Relaxed structures: Pnnm FeSe2(101) on P42/mnm GeO2(110)

1 cell of FeSe2(101) on 2 of GeO2(110), with [010] along [001]; the film is strained by +4.4% and +0.1% in the plane and −0.9% along its normal. The learned potential PET-MAD placed the film on the substrate, for up to three pairs of terminations. DFT then relaxed up to 6 Å on each side of the interface, with the rest of the substrate held and the rest of the film rigid, and the same atoms of each slab alone.

The interface (16 Fe, 24 Ge, 48 O and 32 Se atoms), relaxed in r2SCAN+rVV10:
120
Lattice="5.7505 0 0 0 6.2219 0 0 0 53.76" pbc="T T F"
O 2.872 0.003 6.509
O 5.748 0.003 6.509
O 1.437 1.957 7.607
O 4.312 1.957 7.607
O 1.436 4.259 7.598
O 4.311 4.259 7.598
Ge 1.435 6.22 7.584
Ge 4.31 6.22 7.584
Ge 2.874 3.109 7.894
Ge 5.749 3.109 7.894
O 0 6.217 8.949
O 2.876 6.217 8.949
O 2.875 3.111 9.691
O 5.75 3.111 9.691
Ge 0 6.221 10.821
Ge 2.875 6.221 10.821
O 1.437 1.223 10.875
O 4.312 1.223 10.875
Ge 1.437 3.11 10.93
Ge 4.313 3.11 10.93
O 1.438 4.997 10.879
O 4.313 4.997 10.879
O 0 3.111 12.087
O 2.875 3.111 12.087
O 0 0 12.777
O 2.875 0 12.777
Ge 1.438 0 13.988
Ge 4.313 0 13.988
O 1.438 1.901 13.988
O 4.313 1.901 13.988
Ge 0 3.111 13.988
Ge 2.875 3.111 13.988
O 1.438 4.321 13.988
O 4.313 4.321 13.988
O 0 0 15.198
O 2.875 0 15.198
O 0 3.111 15.888
O 2.875 3.111 15.888
Ge 0 0 17.099
Ge 2.875 0 17.099
O 1.438 1.21 17.099
O 4.313 1.21 17.099
Ge 1.438 3.111 17.099
Ge 4.313 3.111 17.099
O 1.438 5.012 17.099
O 4.313 5.012 17.099
O 0 3.111 18.309
O 2.875 3.111 18.309
O 0 0 18.999
O 2.875 0 18.999
Ge 1.431 0.007 20.179
Ge 4.324 0.009 20.175
O 1.433 1.897 20.197
O 4.324 1.899 20.193
Ge 0.003 3.113 20.244
Ge 2.879 3.111 20.24
O 1.435 4.336 20.224
O 4.322 4.336 20.224
O 0.001 0.03 21.432
O 2.887 0.03 21.389
O 0.003 3.078 22.149
O 2.883 3.064 22.096
Ge 2.892 6.215 23.186
O 1.463 5.035 23.329
Ge 0.018 6.21 23.298
Ge 1.439 3.109 23.43
Ge 4.316 3.107 23.432
O 4.321 5.047 23.406
O 1.465 1.165 23.476
O 4.308 1.16 23.516
O 2.883 3.214 24.491
O 5.732 3.112 24.596
Se 0.634 5.512 26.306
Se 2.004 2.219 26.632
Fe 5.71 3.252 26.881
Fe 2.669 0.139 27.097
Se 3.526 4.082 27.418
Se 4.862 0.959 27.455
Se 0.61 3.272 29.125
Se 1.981 0.122 29.219
Fe 5.616 1.032 29.741
Fe 2.752 4.152 29.734
Se 3.498 1.904 30.33
Se 4.872 5.006 30.322
Se 0.617 1.06 31.977
Se 2 4.172 31.978
Fe 2.744 1.921 32.568
Fe 5.621 5.029 32.568
Se 4.875 2.775 33.156
Se 3.491 5.888 33.157
Se 2 1.937 34.813
Se 0.617 5.047 34.811
Fe 5.621 2.794 35.402
Fe 2.744 5.907 35.402
Se 4.875 0.54 35.99
Se 3.491 3.653 35.991
Se 0.617 2.812 37.645
Se 2 5.924 37.647
Fe 5.621 0.559 38.236
Fe 2.744 3.673 38.236
Se 3.491 1.418 38.825
Se 4.875 4.527 38.825
Se 0.617 0.577 40.48
Se 2 3.689 40.482
Fe 2.744 1.438 41.071
Fe 5.621 4.546 41.071
Se 4.875 2.292 41.659
Se 3.491 5.405 41.66
Se 1.994 1.455 43.311
Se 0.626 4.566 43.309
Fe 5.625 2.32 43.903
Fe 2.744 5.433 43.904
Se 4.865 0.1 44.436
Se 3.505 3.214 44.436
Se 0.636 2.472 46.208
Se 1.98 5.583 46.207
Fe 5.532 0.177 46.563
Fe 2.836 3.288 46.563
Se 3.504 1.094 47.256
Se 4.862 4.2 47.256

The strained slab of Pnnm FeSe2(101) alone (16 Fe and 32 Se atoms), relaxed in r2SCAN+rVV10:
48
Lattice="5.7505 0 0 0 6.2219 0 0 0 34.56" pbc="T T F"
Se 2.042 2.276 6.845
Se 0.719 5.387 6.845
Fe 2.735 0.13 7.528
Fe 0.026 3.241 7.528
Se 4.927 0.946 7.882
Se 3.585 4.057 7.882
Se 2.056 0.173 9.646
Se 0.706 3.284 9.647
Fe 5.696 1.08 10.2
Fe 2.817 4.191 10.2
Se 3.572 1.938 10.786
Se 4.941 5.048 10.786
Se 0.691 1.104 12.438
Se 2.073 4.216 12.44
Fe 2.818 1.965 13.029
Fe 5.695 5.074 13.029
Se 4.949 2.819 13.617
Se 3.565 5.932 13.618
Se 2.073 1.981 15.274
Se 0.691 5.091 15.272
Fe 5.695 2.838 15.863
Fe 2.818 5.952 15.863
Se 4.949 0.584 16.451
Se 3.565 3.697 16.452
Se 0.691 2.856 18.107
Se 2.073 5.968 18.108
Fe 5.695 0.604 18.698
Fe 2.818 3.717 18.698
Se 3.565 1.462 19.286
Se 4.949 4.571 19.286
Se 0.691 0.621 20.941
Se 2.073 3.733 20.943
Fe 2.818 1.482 21.532
Fe 5.695 4.59 21.532
Se 4.949 2.336 22.12
Se 3.565 5.449 22.121
Se 2.068 1.499 23.773
Se 0.7 4.61 23.771
Fe 5.699 2.364 24.364
Fe 2.818 5.478 24.365
Se 4.939 0.144 24.897
Se 3.579 3.258 24.897
Se 0.71 2.516 26.669
Se 2.053 5.627 26.668
Fe 5.606 0.221 27.024
Fe 2.909 3.332 27.024
Se 3.578 1.138 27.718
Se 4.936 4.245 27.717
